Relaxed surfaces of H6K2Sn (Fm-3m)

Miller indices refer to the conventional cell with roughly a = 8.2 Å. A slab's termination, or an adsorbate's site, needn't be the most stable one. Unless it was free, the lattice is the bulk crystal's, which may come from another functional.

A (311) slab (60 H, 20 K and 10 Sn atoms), relaxed in r2SCAN:
90
Lattice="5.8073 0 0 0 19.2606 0 0 0 27.9412" pbc="T T F"
H 5.394 10.436 7.191
H 0.97 17.856 7.301
H 4.705 10.249 7.406
Sn 5.564 19.189 7.462
H 0.992 0.912 8.331
K 5.682 15.62 8.446
H 2.817 15.638 8.478
H 5.693 6.314 8.686
K 2.789 6.423 8.734
H 5.201 18.449 9.112
H 2.774 9.056 9.157
H 1.436 13.613 9.592
H 4.138 13.6 9.636
K 2.602 18.274 9.594
H 1.243 4.221 9.721
H 4.351 4.206 9.711
K 5.698 8.791 9.781
Sn 2.784 14.762 10.135
Sn 5.695 5.326 10.305
K 5.698 1.838 10.725
H 1.451 15.991 10.69
H 4.084 15.983 10.737
K 2.785 11.229 10.805
H 2.805 1.659 10.877
H 1.185 6.518 10.963
H 4.383 6.506 10.956
H 5.692 11.238 11.047
H 2.748 14.005 11.841
H 5.692 4.46 11.966
K 5.685 13.954 12.038
H 4.08 18.918 12.028
H 1.433 18.968 12.014
K 2.791 4.434 12.152
H 1.199 9.301 12.276
H 4.375 9.299 12.269
Sn 2.786 0.881 12.583
Sn 5.688 10.508 12.801
H 1.479 2.098 13.132
H 4.119 2.06 13.147
K 2.782 16.607 13.209
H 1.196 11.725 13.302
H 4.367 11.724 13.294
K 5.689 6.997 13.449
H 5.695 16.511 13.359
H 2.786 6.941 13.626
H 2.758 0.09 14.27
K 5.686 0.018 14.453
H 5.684 9.777 14.518
H 1.197 14.556 14.58
H 4.368 14.561 14.57
H 1.462 4.941 14.731
H 4.105 4.938 14.731
K 2.784 9.666 14.654
Sn 5.687 15.775 15.072
Sn 2.785 6.126 15.305
H 1.195 16.978 15.611
H 4.372 16.983 15.602
K 2.782 2.59 15.746
K 5.685 12.336 15.822
H 5.688 2.554 15.935
H 1.465 7.332 15.878
H 4.106 7.328 15.879
H 2.782 12.309 16.039
H 5.68 15.039 16.825
H 1.183 0.495 16.933
H 4.382 0.495 16.93
H 2.783 5.333 16.995
K 2.783 15.062 17.056
H 1.463 10.325 17.17
H 4.1 10.324 17.169
K 5.687 5.188 17.253
Sn 5.686 1.68 17.592
Sn 2.782 11.536 17.735
K 5.693 17.475 18.102
H 1.229 2.784 18.191
H 4.334 2.784 18.188
K 2.783 8.016 18.24
H 1.44 12.701 18.273
H 4.124 12.7 18.272
H 2.77 17.206 18.733
H 5.687 8.278 18.84
K 2.782 0.579 19.153
H 5.684 0.68 19.207
H 2.782 10.654 19.412
K 5.685 10.852 19.496
H 1.144 6.277 19.613
H 4.424 6.277 19.612
Sn 5.687 7.285 20.391
H 4.68 16.051 20.491
H 5.367 15.874 20.724

A (311) slab (30 H, 10 K and 5 Sn atoms), relaxed in r2SCAN:
45
Lattice="5.8073 0 0 -2.9036 9.6303 0 0 0 27.0364" pbc="T T F"
H 0 3.045 7.408
K 2.904 2.516 7.682
H -1.262 7.308 8.331
H 1.262 7.308 8.331
H 1.631 0.186 8.735
H 4.176 0.186 8.735
Sn 0 8.527 8.805
K 0 4.96 9.012
H 2.904 4.957 9.231
K 2.904 7.824 10.454
H 0 8.221 10.536
H 1.583 3.089 10.59
H 4.224 3.089 10.59
Sn 2.904 4.339 10.982
H -1.584 5.584 11.453
H 1.584 5.584 11.453
H 0 0.732 11.802
K 2.904 1.017 11.788
H 2.904 3.7 12.767
K 0 3.567 12.885
H -1.582 8.419 12.986
H 1.582 8.419 12.986
Sn 0 0 13.518
H 1.322 1.212 14.05
H 4.485 1.212 14.05
K 2.904 6.063 14.152
H 0 5.931 14.27
K 0 8.614 15.249
H 2.904 8.898 15.234
H 1.32 4.047 15.584
H 4.488 4.047 15.584
Sn 0 5.291 16.054
H -1.32 6.542 16.446
H 1.32 6.542 16.446
H 2.904 1.409 16.501
K 0 1.806 16.583
H 0 4.674 17.805
K 2.904 4.67 18.024
Sn 2.904 1.103 18.231
H -1.273 9.444 18.302
H 1.273 9.444 18.302
H 1.642 2.322 18.705
H 4.165 2.322 18.705
K 0 7.115 19.355
H 2.904 6.585 19.629

A (331) slab (36 H, 12 K and 6 Sn atoms), relaxed in r2SCAN:
54
Lattice="5.8073 0 0 2.9036 12.6567 0 0 0 26.1764" pbc="T T F"
H 3.276 11.556 7.467
H 8.339 11.556 7.467
K 5.807 5.663 7.841
H 2.904 5.453 7.883
Sn 2.904 3.377 7.952
H 2.904 1.526 9.021
H 4.465 7.912 8.966
H 7.15 7.912 8.966
K 5.807 1.476 9.093
H 1.556 3.711 9.136
H 4.251 3.711 9.136
H 5.807 9.987 10.01
K 2.904 9.967 10.064
Sn 5.807 8.146 10.218
K 2.904 6.063 10.537
H 5.807 6.277 10.529
H 4.208 12.306 10.985
H 7.407 12.306 10.985
H 4.494 8.317 11.557
H 7.12 8.317 11.557
K 2.904 1.933 11.651
H 5.807 1.798 11.789
Sn 2.904 12.637 12.288
H 1.58 4.334 12.627
H 4.227 4.334 12.627
H 2.904 10.833 12.743
K 5.807 10.647 12.759
H 2.904 6.487 13.434
K 5.807 6.673 13.418
H 1.324 0.329 13.55
H 4.484 0.329 13.55
Sn 2.904 4.682 13.888
H 2.904 2.865 14.388
K 5.807 2.73 14.525
H 4.494 9.003 14.619
H 7.12 9.003 14.619
H 1.599 5.014 15.191
H 4.208 5.014 15.191
H 5.807 11.043 15.648
K 2.904 11.257 15.639
Sn 5.807 9.174 15.958
K 2.904 7.352 16.113
H 5.807 7.333 16.167
H 1.348 0.952 17.04
H 4.46 0.952 17.04
K 2.904 3.187 17.083
H 5.807 3.137 17.155
H 4.465 9.407 17.21
H 7.15 9.407 17.21
Sn 5.807 1.286 18.225
K 5.807 11.656 18.335
H 2.904 11.867 18.293
H 2.531 5.763 18.71
H 3.276 5.763 18.71

A (211) slab (84 H, 28 K and 14 Sn atoms), relaxed in r2SCAN with the first 44 atoms held:
126
Lattice="11.6146 0 0 0 14.2249 0 0 0 27.295" pbc="T T F"
H 1.322 5.821 11.896
H 4.486 5.821 11.896
H 7.129 5.821 11.896
H 10.293 5.821 11.896
H 1.582 13.146 12.046
H 4.225 13.146 12.046
H 7.389 13.146 12.046
H 10.032 13.146 12.046
H 0 3.663 12.659
H 5.807 3.663 12.659
Sn 2.904 0 12.809
Sn 8.711 0 12.809
K 2.904 3.556 12.809
K 8.711 3.556 12.809
K 2.904 10.669 12.809
K 8.711 10.669 12.809
H 0 10.562 12.96
H 5.807 10.562 12.96
H 1.582 1.079 13.572
H 4.225 1.079 13.572
H 7.389 1.079 13.572
H 10.032 1.079 13.572
H 1.322 8.404 13.723
H 4.486 8.404 13.723
H 7.129 8.404 13.723
H 10.293 8.404 13.723
H 2.904 13.146 14.335
H 8.711 13.146 14.335
K 0 5.927 14.486
K 5.807 5.927 14.486
Sn 0 9.483 14.486
Sn 5.807 9.483 14.486
K 0 13.04 14.486
K 5.807 13.04 14.486
H 2.904 5.821 14.636
H 8.711 5.821 14.636
H 1.322 10.562 15.249
H 4.486 10.562 15.249
H 7.129 10.562 15.249
H 10.293 10.562 15.249
H 1.582 3.663 15.399
H 4.225 3.663 15.399
H 7.389 3.663 15.399
H 10.032 3.663 15.399
H 1.134 12.979 7.219
Sn 11.575 0.085 7.573
H 2.979 10.634 7.992
K 0.015 10.651 8.007
H 8.682 10.7 7.994
H 5.791 1.729 8.065
K 5.791 10.764 8.076
H 5.794 2.453 8.242
H 1.192 0.824 8.658
H 1.565 8.444 8.689
H 7.355 8.452 8.682
H 10.043 8.453 8.654
H 4.258 8.397 8.752
H 5.778 13.312 8.987
H 11.056 13.308 9.023
Sn 8.705 9.465 9.434
Sn 2.914 9.46 9.457
K 3.061 13.041 9.475
K 8.432 13.001 9.549
K 2.902 5.931 9.586
H 5.812 5.855 9.63
K 8.712 5.919 9.576
H 11.611 5.872 9.633
H 10.017 10.537 10.246
H 1.599 10.572 10.224
H 4.223 10.514 10.298
H 7.397 10.522 10.28
H 1.351 3.679 10.404
H 4.459 3.668 10.396
H 7.157 3.664 10.397
H 10.268 3.667 10.398
H 8.721 8.348 10.935
K 5.785 1.155 11.015
H 2.856 8.377 10.982
K 0.019 1.22 11.143
Sn 0.002 4.729 11.11
Sn 5.808 4.721 11.115
H 8.705 1.059 11.245
K 5.809 8.259 11.168
K 11.612 8.267 11.168
H 2.913 1.071 11.265
H 5.814 8.425 16.05
H 11.605 8.413 16.03
K 2.907 1.216 16.127
K 8.709 1.224 16.127
Sn 2.902 4.754 16.185
Sn 8.71 4.762 16.18
K 2.885 8.264 16.152
H 0.047 1.106 16.313
K 8.733 8.328 16.28
H 5.797 1.135 16.36
H 1.552 5.805 16.891
H 4.25 5.816 16.897
H 7.361 5.819 16.897
H 10.059 5.816 16.899
H 4.502 13.172 17.049
H 7.121 13.186 17.015
H 10.296 13.195 16.997
H 1.305 13.136 17.071
K 0.002 3.553 17.709
H 2.907 3.611 17.662
K 5.806 3.564 17.719
H 8.706 3.628 17.665
K 6.086 10.707 17.746
Sn 11.604 0.023 17.838
K 11.458 10.667 17.82
Sn 5.813 0.018 17.861
H 3.462 10.4 18.272
H 8.74 10.397 18.308
H 10.26 1.087 18.543
H 1.339 1.039 18.606
H 4.476 1.03 18.641
H 7.163 1.032 18.613
H 1.712 8.659 18.637
H 8.724 7.03 19.053
H 8.728 7.754 19.23
K 8.727 12.944 19.219
H 5.837 13.008 19.301
K 2.889 13.057 19.288
H 11.539 13.074 19.303
Sn 2.943 9.399 19.722
H 1.769 10.729 20.076
